Relaxed structures from a DFT study of Mo substituting for Si at the coincidence interface of tetragonal MoSi2(110) with N-terminated WC-type TaN(0001)

They can include metastable forms and reference structures, such as a clean host or a free molecule. Learned potentials proposed many of the starting structures, and made any amorphous part.

A periodic cell (Mo27N36Si51Ta27), relaxed in r2SCAN with the first 30 atoms held:
141
Lattice="9.0347 0 0 4.4959 7.8367 0 0.5034 -0.3891 24.8409" pbc="T T T"
Ta 1.524 0.861 20.766
Ta 4.496 0.863 20.803
Ta 2.999 3.505 20.783
Ta 9.02 3.482 20.843
Ta 4.472 6.081 20.781
Ta 7.511 6.122 20.767
Ta 10.539 6.083 20.791
Ta 7.519 0.87 20.866
Ta 6.007 3.479 20.857
N 9.16 1.657 22.003
N 10.509 4.342 21.984
N 4.483 4.357 21.986
N 7.504 4.51 22
N 12.018 6.946 21.991
N 2.969 1.717 22.114
N 5.902 1.678 22.077
N 5.995 6.963 22.062
N 8.972 6.95 22.118
Mo 2.975 -0.02 23.654
Si 9.589 1.343 23.716
Si 7.448 5.036 23.714
Si 5.285 6.551 23.707
Si 5.327 1.342 23.775
Si 2.987 2.552 23.764
Si 9.707 6.548 23.767
Mo 9.79 3.927 23.936
Mo 7.496 -0.088 23.971
Mo 5.165 3.935 23.969
Si 11.974 5.192 24.121
Si 7.537 2.621 24.21
Si 3.565 0.999 1.241
Si 5.868 7.566 1.18
Si 8.123 0.982 1.302
Mo 5.829 2.311 1.34
Mo 10.373 2.321 1.264
Si 3.599 3.624 1.3
Si 10.34 4.923 1.348
Si 5.818 4.962 1.301
Mo 8.1 6.246 1.264
Mo 12.629 6.248 1.349
Si 10.354 7.56 1.301
Si 8.135 3.646 1.405
Mo 2.462 0.358 3.54
Si 9.255 1.666 3.545
Si 2.44 2.956 3.538
Si 6.978 5.601 3.548
Si 9.202 6.884 3.538
Mo 6.977 0.366 3.566
Si 4.718 1.665 3.573
Si 6.952 2.959 3.58
Mo 4.715 4.272 3.569
Mo 9.232 4.279 3.571
Si 11.508 5.599 3.565
Si 4.699 6.888 3.565
Si 3.566 0.995 5.815
Si 8.089 0.998 5.82
Mo 5.839 2.309 5.826
Mo 10.355 2.312 5.806
Si 3.59 3.63 5.814
Si 8.109 3.626 5.828
Si 5.819 4.921 5.82
Si 10.348 4.924 5.833
Mo 8.093 6.232 5.809
Mo 12.606 6.239 5.822
Si 5.836 7.545 5.822
Si 10.359 7.545 5.818
Si 2.42 2.946 8.044
Mo 2.448 0.34 8.071
Mo 6.976 0.347 8.099
Si 9.225 1.643 8.067
Si 4.696 1.671 8.087
Si 6.955 2.973 8.085
Mo 4.694 4.287 8.074
Mo 9.227 4.269 8.078
Si 6.982 5.59 8.056
Si 11.488 5.575 8.119
Si 4.697 6.881 8.128
Si 9.219 6.877 8.065
Mo 5.779 2.399 10.242
Si 5.702 -0.159 10.293
Mo 10.317 2.271 10.278
Si 3.468 3.517 10.27
Si 8.112 3.635 10.339
Si 5.939 4.955 10.271
Mo 8.118 6.225 10.292
Mo 12.627 6.177 10.316
Si 3.504 0.984 10.367
Si 8.036 1.134 10.375
Si 10.362 4.802 10.418
Si 5.886 7.484 10.46
Si 4.563 4.442 12.074
Si 6.415 1.141 12.242
Mo 10.759 6.391 12.306
Mo 8.755 -0.03 12.476
Si 7.939 5.859 12.672
Mo 10.579 2.626 12.859
N 10.545 4.415 13.747
N 6.048 1.709 13.832
N 9.068 1.738 13.754
N 2.996 1.77 13.778
N 4.548 4.369 13.79
N 7.585 4.506 13.772
N 9.034 6.888 13.78
N 5.975 6.976 13.825
N 12.029 6.945 13.9
Ta 4.504 0.874 15.009
Ta 6.06 3.494 15.007
Ta 9.007 3.534 15.047
Ta 1.515 0.841 15.062
Ta 7.548 0.888 15.098
Ta 3.047 3.505 15.059
Ta 4.534 6.093 15.07
Ta 7.491 6.142 15.141
Ta 10.527 6.081 15.11
N 6.026 1.745 16.505
N 3.011 1.752 16.516
N 9.045 1.754 16.54
N 10.527 4.349 16.52
N 4.539 4.357 16.497
N 7.519 4.368 16.521
N 9.025 6.984 16.533
N 5.997 6.971 16.555
N 12.034 6.981 16.553
Ta 1.507 0.88 17.933
Ta 4.52 0.882 17.928
Ta 3.011 3.486 17.922
Ta 6.02 3.484 17.931
Ta 9.026 3.486 17.938
Ta 4.501 6.099 17.937
Ta 10.526 6.104 17.948
Ta 7.531 0.88 17.956
Ta 7.516 6.103 17.952
N 3.013 1.756 19.334
N 4.51 4.352 19.326
N 10.526 4.352 19.33
N 5.993 6.965 19.332
N 9.028 6.973 19.345
N 12.026 6.972 19.34
N 6.014 1.746 19.372
N 9.036 1.748 19.354
N 7.518 4.355 19.353

A periodic cell (Mo26N36Si52Ta27), relaxed in r2SCAN with the first 30 atoms held:
141
Lattice="9.0347 0 0 4.4959 7.8367 0 0.5034 -0.3891 24.8409" pbc="T T T"
Ta 1.524 0.861 20.766
Ta 4.496 0.863 20.803
Ta 2.999 3.505 20.783
Ta 9.02 3.482 20.843
Ta 4.472 6.081 20.781
Ta 7.511 6.122 20.767
Ta 10.539 6.083 20.791
Ta 7.519 0.87 20.866
Ta 6.007 3.479 20.857
N 9.16 1.657 22.003
N 10.509 4.342 21.984
N 4.483 4.357 21.986
N 7.504 4.51 22
N 12.018 6.946 21.991
N 2.969 1.717 22.114
N 5.902 1.678 22.077
N 5.995 6.963 22.062
N 8.972 6.95 22.118
Mo 2.975 -0.02 23.654
Si 9.589 1.343 23.716
Si 7.448 5.036 23.714
Si 5.285 6.551 23.707
Si 5.327 1.342 23.775
Si 2.987 2.552 23.764
Si 9.707 6.548 23.767
Mo 9.79 3.927 23.936
Mo 7.496 -0.088 23.971
Mo 5.165 3.935 23.969
Si 11.974 5.192 24.121
Si 7.537 2.621 24.21
Si 3.57 1.005 1.248
Si 5.872 7.571 1.184
Si 8.127 0.988 1.305
Mo 5.835 2.317 1.346
Mo 10.378 2.327 1.27
Si 3.604 3.629 1.305
Si 5.822 4.966 1.304
Mo 8.105 6.252 1.27
Si 10.359 7.565 1.306
Si 8.139 3.651 1.409
Si 10.344 4.928 1.352
Mo 12.633 6.254 1.353
Mo 2.472 0.367 3.549
Si 2.449 2.965 3.549
Si 9.212 6.894 3.546
Mo 6.987 0.376 3.575
Si 4.729 1.675 3.583
Si 9.266 1.676 3.555
Si 6.962 2.969 3.588
Mo 4.724 4.281 3.578
Mo 9.241 4.29 3.578
Si 6.988 5.611 3.555
Si 11.518 5.609 3.573
Si 4.709 6.897 3.572
Si 3.58 1.01 5.826
Si 8.106 1.013 5.833
Mo 5.854 2.324 5.84
Mo 10.369 2.326 5.82
Si 3.604 3.643 5.829
Si 8.125 3.639 5.837
Si 5.833 4.934 5.828
Si 10.363 4.937 5.844
Mo 8.108 6.246 5.82
Mo 12.621 6.252 5.835
Si 5.849 7.559 5.834
Si 10.377 7.56 5.831
Mo 2.465 0.361 8.084
Mo 6.998 0.366 8.117
Si 4.715 1.689 8.104
Si 9.244 1.661 8.106
Si 2.432 2.956 8.071
Si 6.975 2.988 8.096
Mo 4.711 4.303 8.091
Mo 9.249 4.283 8.093
Si 6.998 5.609 8.063
Si 11.512 5.595 8.142
Si 4.715 6.896 8.142
Si 9.24 6.894 8.066
Si 5.717 -0.135 10.293
Mo 10.348 2.287 10.334
Mo 5.806 2.421 10.258
Si 3.507 3.523 10.271
Si 8.138 3.643 10.344
Si 5.977 4.974 10.282
Mo 8.145 6.239 10.288
Si 3.527 1 10.384
Si 8.069 1.142 10.436
Si 10.386 4.818 10.402
Mo 12.655 6.193 10.358
Si 5.921 7.51 10.465
Si 4.598 4.467 12.08
Si 6.41 1.149 12.256
Mo 10.75 6.404 12.292
Mo 8.775 -0.018 12.564
Si 8.037 5.767 12.649
Si 10.558 2.621 12.838
N 10.531 4.234 13.729
N 6.015 1.709 13.834
N 2.842 1.839 13.788
N 9.132 1.795 13.76
N 4.533 4.362 13.79
N 7.574 4.481 13.764
N 9.039 6.855 13.765
N 5.927 6.985 13.823
N 11.988 6.921 13.904
Ta 4.463 0.878 15
Ta 6.041 3.482 15.011
Ta 8.981 3.523 15.049
Ta 1.498 0.827 15.067
Ta 7.561 0.905 15.088
Ta 3.041 3.491 15.058
Ta 10.517 6.038 15.104
Ta 4.513 6.086 15.072
Ta 7.477 6.14 15.115
N 3.014 1.74 16.512
N 6.013 1.733 16.498
N 9.022 1.739 16.545
N 4.529 4.348 16.505
N 10.519 4.341 16.515
N 7.515 4.361 16.517
N 9.019 6.978 16.513
N 12.024 6.977 16.548
N 5.985 6.961 16.556
Ta 1.499 0.872 17.934
Ta 4.514 0.873 17.922
Ta 3.006 3.478 17.922
Ta 6.013 3.479 17.929
Ta 9.018 3.479 17.939
Ta 4.494 6.091 17.935
Ta 7.507 6.096 17.943
Ta 10.519 6.099 17.942
Ta 7.519 0.871 17.954
N 3.01 1.753 19.334
N 4.506 4.348 19.326
N 10.522 4.349 19.33
N 5.989 6.961 19.33
N 9.024 6.969 19.341
N 12.021 6.966 19.339
N 6.009 1.741 19.371
N 9.03 1.744 19.356
N 7.513 4.354 19.351

A slab (Mo27N36Si51Ta27), relaxed in r2SCAN with the first 30 atoms held:
141
Lattice="9.0347 0 0 4.4959 7.8367 0 0 0 36.56" pbc="T T F"
Ta 1.524 0.861 13.285
Ta 4.496 0.863 13.322
Ta 2.999 3.505 13.303
Ta 4.472 6.081 13.3
Ta 7.511 6.122 13.287
Ta 10.539 6.083 13.31
Ta 7.519 0.87 13.385
Ta 6.007 3.479 13.376
Ta 9.02 3.482 13.363
N 9.16 1.657 14.522
N 10.509 4.342 14.503
N 4.483 4.357 14.505
N 7.504 4.51 14.52
N 12.018 6.946 14.511
N 2.969 1.717 14.634
N 5.902 1.678 14.597
N 5.995 6.963 14.581
N 8.972 6.95 14.637
Si 9.589 1.343 16.235
Si 7.448 5.036 16.233
Si 5.285 6.551 16.226
Mo 7.471 7.817 16.174
Si 5.327 1.342 16.294
Si 2.987 2.552 16.283
Si 9.707 6.548 16.286
Mo 5.165 3.935 16.488
Mo 9.79 3.927 16.455
Mo 11.992 7.749 16.491
Si 11.974 5.192 16.64
Si 7.537 2.621 16.73
N 6.027 1.749 6.52
N 9.043 1.748 6.514
N 3.018 1.75 6.503
N 4.517 4.361 6.507
N 7.527 4.364 6.513
N 10.538 4.361 6.506
N 6.013 6.973 6.498
N 9.027 6.974 6.504
N 12.038 6.976 6.509
Ta 1.507 0.871 7.495
Ta 4.515 0.873 7.505
Ta 7.528 0.877 7.516
Ta 3.004 3.484 7.493
Ta 6.018 3.485 7.514
Ta 9.023 3.484 7.51
Ta 4.505 6.1 7.492
Ta 7.513 6.101 7.496
Ta 10.524 6.1 7.495
N 3.004 1.74 9.08
N 6.017 1.742 9.1
N 9.018 1.742 9.092
N 4.506 4.349 9.082
N 7.51 4.347 9.091
N 10.519 4.351 9.08
N 5.998 6.964 9.075
N 9.011 6.967 9.081
N 12.021 6.973 9.084
Ta 1.5 0.871 10.449
Ta 2.999 3.482 10.449
Ta 4.496 6.095 10.448
Ta 7.509 6.096 10.45
Ta 4.512 0.871 10.463
Ta 7.522 0.872 10.477
Ta 6.011 3.482 10.474
Ta 9.019 3.482 10.466
Ta 10.52 6.096 10.451
N 5.99 6.96 11.848
N 6.012 1.74 11.904
N 9.031 1.742 11.881
N 3.007 1.754 11.862
N 4.5 4.353 11.856
N 7.516 4.359 11.879
N 10.523 4.353 11.855
N 9.024 6.963 11.864
N 12.022 6.964 11.859
Si 6.377 7.183 18.544
Si 4.074 0.616 18.609
Mo 1.847 1.938 18.629
Mo 8.608 5.863 18.629
Si 8.632 0.599 18.667
Mo 6.338 1.929 18.706
Si 4.108 3.24 18.667
Si 10.847 4.539 18.712
Si 6.326 4.578 18.666
Mo 4.103 5.865 18.711
Si 10.862 7.177 18.668
Si 8.642 3.262 18.769
Si 5.232 1.288 20.945
Si 9.77 1.289 20.921
Si 2.954 2.578 20.911
Si 7.466 2.581 20.949
Mo 5.228 3.894 20.939
Mo 9.743 3.901 20.937
Si 7.489 5.222 20.917
Si 12.022 5.219 20.928
Si 5.216 6.511 20.924
Si 9.712 6.505 20.91
Mo 7.473 7.818 20.911
Mo 11.988 7.824 20.933
Si 4.087 0.626 23.191
Si 8.615 0.627 23.192
Mo 1.838 1.942 23.187
Mo 6.365 1.928 23.198
Si 4.109 3.252 23.204
Si 8.619 3.252 23.199
Si 6.346 4.547 23.202
Si 10.858 4.545 23.188
Mo 4.09 5.869 23.18
Mo 8.608 5.854 23.185
Si 6.361 7.171 23.192
Si 10.876 7.17 23.182
Mo 5.217 3.907 25.416
Si 2.978 5.192 25.403
Si 9.722 6.514 25.414
Mo 7.465 7.823 25.45
Si 5.23 1.314 25.466
Si 9.759 1.284 25.462
Si 2.971 2.58 25.484
Si 7.468 2.605 25.471
Mo 9.746 3.896 25.462
Si 7.447 5.187 25.527
Si 5.241 6.498 25.459
Mo 11.993 7.801 25.48
Mo 6.378 1.958 27.649
Si 10.953 4.521 27.58
Mo 4.117 5.854 27.606
Mo 8.628 5.867 27.633
Si 4.088 0.657 27.709
Mo 1.849 1.936 27.712
Si 8.577 3.25 27.721
Si 10.723 7.279 27.676
Si 8.597 0.749 27.755
Si 4.205 3.239 27.793
Si 6.463 7.097 27.779
Mo 6.412 4.584 28.551
Mo 10.952 5.83 29.649
Mo 4.744 7.106 29.628
Si 7.101 0.496 29.681
Si 2.006 3.372 29.69
Si 4.22 4.69 29.994
Si 8.555 5.014 29.979

A slab (Mo27N36Si51Ta27), relaxed in r2SCAN with the first 30 atoms held:
141
Lattice="9.0347 0 0 4.4959 7.8367 0 0 0 36.56" pbc="T T F"
Ta 1.524 0.861 13.285
Ta 4.496 0.863 13.322
Ta 2.999 3.505 13.303
Ta 4.472 6.081 13.3
Ta 7.511 6.122 13.287
Ta 10.539 6.083 13.31
Ta 7.519 0.87 13.385
Ta 6.007 3.479 13.376
Ta 9.02 3.482 13.363
N 9.16 1.657 14.522
N 10.509 4.342 14.503
N 4.483 4.357 14.505
N 7.504 4.51 14.52
N 12.018 6.946 14.511
N 2.969 1.717 14.634
N 5.902 1.678 14.597
N 5.995 6.963 14.581
N 8.972 6.95 14.637
Si 9.589 1.343 16.235
Si 7.448 5.036 16.233
Si 5.285 6.551 16.226
Mo 7.471 7.817 16.174
Si 5.327 1.342 16.294
Si 2.987 2.552 16.283
Si 9.707 6.548 16.286
Mo 5.165 3.935 16.488
Mo 9.79 3.927 16.455
Mo 11.992 7.749 16.491
Si 11.974 5.192 16.64
Si 7.537 2.621 16.73
N 6.027 1.749 6.52
N 9.043 1.748 6.514
N 3.018 1.75 6.503
N 4.517 4.361 6.507
N 7.527 4.364 6.513
N 10.538 4.361 6.506
N 6.013 6.973 6.497
N 9.027 6.974 6.504
N 12.038 6.975 6.509
Ta 1.507 0.871 7.495
Ta 4.515 0.873 7.505
Ta 7.528 0.877 7.516
Ta 3.004 3.484 7.493
Ta 6.018 3.485 7.514
Ta 9.023 3.484 7.51
Ta 4.505 6.1 7.492
Ta 7.513 6.101 7.496
Ta 10.524 6.1 7.495
N 3.004 1.74 9.08
N 6.017 1.742 9.1
N 9.018 1.742 9.092
N 4.506 4.349 9.082
N 7.51 4.347 9.091
N 10.519 4.351 9.08
N 5.998 6.965 9.075
N 9.011 6.968 9.081
N 12.021 6.973 9.084
Ta 1.5 0.871 10.449
Ta 2.999 3.482 10.449
Ta 4.496 6.095 10.448
Ta 7.509 6.096 10.45
Ta 4.512 0.871 10.463
Ta 7.522 0.872 10.477
Ta 6.011 3.482 10.474
Ta 9.019 3.482 10.466
Ta 10.52 6.096 10.451
N 5.99 6.96 11.848
N 6.012 1.74 11.904
N 9.031 1.742 11.881
N 3.007 1.754 11.862
N 4.5 4.353 11.856
N 7.516 4.358 11.879
N 10.523 4.353 11.856
N 9.024 6.963 11.864
N 12.022 6.965 11.859
Si 6.377 7.183 18.543
Si 4.074 0.617 18.606
Mo 1.847 1.939 18.633
Mo 8.608 5.864 18.631
Si 8.633 0.6 18.667
Mo 6.339 1.929 18.707
Si 4.108 3.24 18.666
Si 10.848 4.539 18.711
Si 6.326 4.578 18.665
Mo 4.103 5.865 18.713
Si 10.863 7.178 18.667
Si 8.644 3.263 18.769
Si 5.231 1.288 20.942
Si 9.772 1.289 20.926
Si 2.954 2.578 20.909
Si 7.466 2.581 20.945
Mo 5.228 3.893 20.941
Mo 9.746 3.901 20.941
Si 7.491 5.222 20.917
Si 12.021 5.219 20.931
Si 5.215 6.511 20.923
Si 9.716 6.506 20.905
Mo 7.474 7.817 20.913
Mo 11.988 7.825 20.936
Si 4.083 0.629 23.191
Si 8.618 0.626 23.192
Mo 1.838 1.941 23.196
Mo 6.361 1.934 23.197
Si 4.101 3.249 23.197
Si 8.627 3.25 23.187
Si 6.342 4.547 23.192
Si 10.865 4.541 23.207
Mo 4.09 5.868 23.186
Mo 8.613 5.856 23.186
Si 6.36 7.172 23.185
Si 10.873 7.17 23.182
Si 5.216 1.308 25.444
Si 7.488 2.596 25.432
Mo 5.216 3.904 25.42
Si 2.987 5.205 25.432
Si 7.493 5.211 25.443
Si 0.74 1.287 25.466
Mo 9.74 3.905 25.474
Si 5.229 6.514 25.464
Si 9.723 6.505 25.456
Mo 7.463 7.801 25.452
Mo 11.999 7.815 25.468
Si 2.999 2.596 25.58
Mo 6.317 1.997 27.595
Si 6.364 4.535 27.626
Si 10.996 4.48 27.604
Si 4.078 0.662 27.694
Si 8.571 0.774 27.732
Mo 1.843 1.912 27.729
Mo 4.186 5.81 27.652
Mo 8.662 5.85 27.7
Si 10.749 7.314 27.653
Si 8.588 3.242 27.751
Si 6.465 7.097 27.817
Mo 4.177 3.269 28.297
Mo 10.993 5.963 29.595
Si 7.096 0.615 29.659
Mo 4.753 7.317 29.665
Si 9.055 4.418 29.839
Si 2.182 3.385 29.929
Si 4.215 4.935 30.166

A slab (Mo27N36Si51Ta27), relaxed in r2SCAN with the first 30 atoms held:
141
Lattice="9.0347 0 0 4.4959 7.8367 0 0 0 36.56" pbc="T T F"
Ta 1.524 0.861 13.285
Ta 4.496 0.863 13.322
Ta 2.999 3.505 13.303
Ta 4.472 6.081 13.3
Ta 7.511 6.122 13.287
Ta 10.539 6.083 13.31
Ta 7.519 0.87 13.385
Ta 6.007 3.479 13.376
Ta 9.02 3.482 13.363
N 9.16 1.657 14.522
N 10.509 4.342 14.503
N 4.483 4.357 14.505
N 7.504 4.51 14.52
N 12.018 6.946 14.511
N 2.969 1.717 14.634
N 5.902 1.678 14.597
N 5.995 6.963 14.581
N 8.972 6.95 14.637
Si 9.589 1.343 16.235
Si 7.448 5.036 16.233
Si 5.285 6.551 16.226
Mo 7.471 7.817 16.174
Si 5.327 1.342 16.294
Si 2.987 2.552 16.283
Si 9.707 6.548 16.286
Mo 5.165 3.935 16.488
Mo 9.79 3.927 16.455
Mo 11.992 7.749 16.491
Si 11.974 5.192 16.64
Si 7.537 2.621 16.73
N 3.018 1.75 6.503
N 6.027 1.749 6.52
N 9.043 1.748 6.514
N 4.517 4.361 6.507
N 7.527 4.364 6.513
N 10.538 4.361 6.507
N 6.013 6.973 6.498
N 9.027 6.974 6.504
N 12.038 6.975 6.509
Ta 1.507 0.871 7.495
Ta 4.515 0.873 7.505
Ta 7.528 0.877 7.516
Ta 3.004 3.484 7.493
Ta 6.018 3.485 7.514
Ta 9.023 3.484 7.51
Ta 4.505 6.1 7.492
Ta 7.513 6.101 7.496
Ta 10.524 6.1 7.495
N 3.004 1.74 9.08
N 6.017 1.742 9.1
N 9.018 1.742 9.092
N 4.506 4.349 9.082
N 7.51 4.347 9.091
N 10.519 4.351 9.08
N 5.998 6.965 9.075
N 9.011 6.968 9.081
N 12.021 6.973 9.084
Ta 1.5 0.871 10.449
Ta 2.999 3.482 10.449
Ta 4.496 6.095 10.448
Ta 7.509 6.096 10.45
Ta 4.512 0.871 10.463
Ta 7.522 0.872 10.477
Ta 6.011 3.482 10.474
Ta 9.019 3.482 10.466
Ta 10.52 6.096 10.452
N 5.99 6.96 11.848
N 6.012 1.74 11.904
N 9.031 1.742 11.881
N 3.007 1.754 11.862
N 4.5 4.353 11.856
N 7.516 4.359 11.88
N 10.523 4.353 11.856
N 9.024 6.963 11.864
N 12.022 6.965 11.859
Si 6.377 7.183 18.543
Si 4.074 0.617 18.607
Mo 1.846 1.939 18.632
Mo 8.608 5.864 18.631
Si 8.632 0.6 18.666
Mo 6.338 1.93 18.707
Si 4.108 3.241 18.666
Si 10.847 4.54 18.712
Si 6.327 4.579 18.664
Mo 4.103 5.866 18.712
Si 10.863 7.178 18.667
Si 8.643 3.264 18.769
Si 5.233 1.289 20.947
Si 9.769 1.289 20.922
Si 2.953 2.579 20.907
Si 7.466 2.582 20.945
Mo 5.228 3.894 20.938
Mo 9.744 3.902 20.941
Si 7.49 5.223 20.919
Si 12.02 5.219 20.932
Si 5.214 6.512 20.923
Si 9.714 6.506 20.904
Mo 7.473 7.819 20.912
Mo 11.987 7.825 20.936
Si 4.086 0.627 23.193
Si 8.612 0.629 23.197
Mo 1.84 1.941 23.192
Mo 6.364 1.932 23.197
Si 4.106 3.252 23.181
Si 8.622 3.252 23.197
Si 6.343 4.545 23.194
Si 10.855 4.546 23.213
Mo 4.089 5.87 23.181
Mo 8.607 5.86 23.185
Si 6.359 7.176 23.186
Si 10.87 7.169 23.181
Si 5.231 1.311 25.437
Mo 5.218 3.906 25.415
Si 12.014 5.203 25.415
Si 9.763 1.304 25.46
Si 2.966 2.594 25.492
Si 7.507 2.609 25.491
Mo 9.743 3.895 25.462
Si 7.504 5.212 25.451
Si 5.235 6.512 25.459
Si 9.716 6.505 25.473
Mo 7.469 7.826 25.461
Mo 11.985 7.804 25.469
Mo 6.391 2.031 27.622
Si 6.398 4.554 27.616
Si 10.926 4.557 27.584
Mo 4.147 5.827 27.631
Si 4.064 0.671 27.729
Si 8.61 0.731 27.654
Mo 1.83 1.952 27.706
Mo 8.608 5.852 27.697
Si 10.716 7.342 27.684
Si 4.167 3.246 27.864
Si 6.49 7.158 27.854
Mo 8.581 3.254 28.416
Mo 4.694 7.153 29.62
Si 7.172 0.675 29.681
Si 10.956 3.452 29.744
Mo 10.956 6.019 29.66
Si 4.026 4.726 30.041
Si 8.878 4.868 30.249

A slab (Mo27N36Si51Ta27), relaxed in r2SCAN with the first 30 atoms held:
141
Lattice="9.0347 0 0 4.4959 7.8367 0 0 0 36.56" pbc="T T F"
Ta 1.524 0.861 13.285
Ta 4.496 0.863 13.322
Ta 2.999 3.505 13.303
Ta 4.472 6.081 13.3
Ta 7.511 6.122 13.287
Ta 10.539 6.083 13.31
Ta 7.519 0.87 13.385
Ta 6.007 3.479 13.376
Ta 9.02 3.482 13.363
N 9.16 1.657 14.522
N 10.509 4.342 14.503
N 4.483 4.357 14.505
N 7.504 4.51 14.52
N 12.018 6.946 14.511
N 2.969 1.717 14.634
N 5.902 1.678 14.597
N 5.995 6.963 14.581
N 8.972 6.95 14.637
Si 9.589 1.343 16.235
Si 7.448 5.036 16.233
Si 5.285 6.551 16.226
Mo 7.471 7.817 16.174
Si 5.327 1.342 16.294
Si 2.987 2.552 16.283
Si 9.707 6.548 16.286
Mo 5.165 3.935 16.488
Mo 9.79 3.927 16.455
Mo 11.992 7.749 16.491
Si 11.974 5.192 16.64
Si 7.537 2.621 16.73
Mo 10.53 2.626 5.56
N 3 1.76 6.353
N 9.032 1.759 6.36
N 10.526 4.358 6.353
N 8.982 6.96 6.446
N 6.018 1.8 6.471
N 4.496 4.362 6.491
N 7.529 4.362 6.494
N 6.006 7.002 6.474
N 12.061 6.961 6.45
Ta 4.481 6.122 7.421
Ta 7.529 6.122 7.418
Ta 4.557 0.856 7.521
Ta 7.483 0.857 7.529
Ta 6.013 3.471 7.465
Ta 10.521 6.157 7.513
Ta 1.5 0.834 7.604
Ta 3.045 3.516 7.606
Ta 8.978 3.515 7.613
N 2.995 1.748 9.055
N 6.016 1.721 9.097
N 9.032 1.748 9.065
N 4.497 4.334 9.104
N 7.519 4.332 9.11
N 10.522 4.343 9.055
N 5.997 6.98 9.089
N 9.03 6.98 9.075
N 12.002 6.984 9.079
Ta 4.494 6.095 10.437
Ta 7.51 6.096 10.437
Ta 10.518 6.097 10.443
Ta 1.499 0.867 10.46
Ta 4.512 0.87 10.455
Ta 7.521 0.871 10.467
Ta 3 3.483 10.462
Ta 6.01 3.478 10.468
Ta 9.016 3.483 10.477
N 5.99 6.955 11.846
N 6.012 1.741 11.9
N 9.029 1.741 11.883
N 3.007 1.752 11.866
N 4.504 4.356 11.857
N 7.511 4.361 11.88
N 10.522 4.354 11.859
N 9.021 6.962 11.859
N 12.023 6.963 11.854
Si 6.376 7.183 18.545
Si 4.074 0.617 18.608
Mo 1.846 1.938 18.63
Mo 8.608 5.864 18.629
Si 8.632 0.6 18.667
Mo 6.338 1.929 18.705
Si 4.107 3.24 18.667
Si 10.847 4.539 18.711
Si 6.327 4.578 18.666
Mo 4.103 5.865 18.711
Si 10.862 7.177 18.668
Si 8.642 3.263 18.769
Si 5.231 1.286 20.944
Si 9.769 1.287 20.923
Si 2.953 2.578 20.91
Si 7.465 2.58 20.948
Mo 5.227 3.894 20.937
Mo 9.744 3.9 20.937
Si 7.49 5.222 20.921
Si 12.02 5.219 20.929
Si 5.215 6.511 20.925
Si 9.714 6.506 20.908
Mo 7.472 7.817 20.909
Mo 11.987 7.823 20.934
Si 4.086 0.627 23.193
Si 8.613 0.627 23.199
Mo 1.841 1.939 23.191
Mo 6.36 1.93 23.192
Si 4.105 3.249 23.188
Si 8.626 3.25 23.193
Si 6.344 4.546 23.201
Si 10.861 4.545 23.198
Mo 4.089 5.869 23.177
Mo 8.609 5.857 23.182
Si 6.361 7.173 23.189
Si 10.87 7.169 23.189
Si 7.473 2.593 25.442
Mo 5.223 3.91 25.412
Mo 9.749 3.899 25.45
Si 12.016 5.201 25.407
Si 5.227 6.517 25.446
Si 5.219 1.309 25.465
Si 9.772 1.291 25.489
Si 2.967 2.587 25.507
Si 7.501 5.211 25.473
Si 9.714 6.496 25.475
Mo 7.468 7.809 25.451
Mo 11.982 7.81 25.468
Mo 6.35 1.991 27.615
Si 11.044 4.478 27.587
Mo 4.146 5.847 27.621
Si 4.068 0.67 27.74
Si 8.57 0.779 27.72
Mo 1.796 1.943 27.696
Si 8.564 3.275 27.704
Si 6.371 4.531 27.651
Mo 8.666 5.823 27.685
Si 10.728 7.315 27.686
Si 6.537 7.142 27.811
Si 4.181 3.205 28.015
Si 10.038 3.685 29.577
Mo 10.995 5.954 29.632
Mo 4.759 7.151 29.572
Si 7.123 0.579 29.669
Si 3.992 4.734 29.965
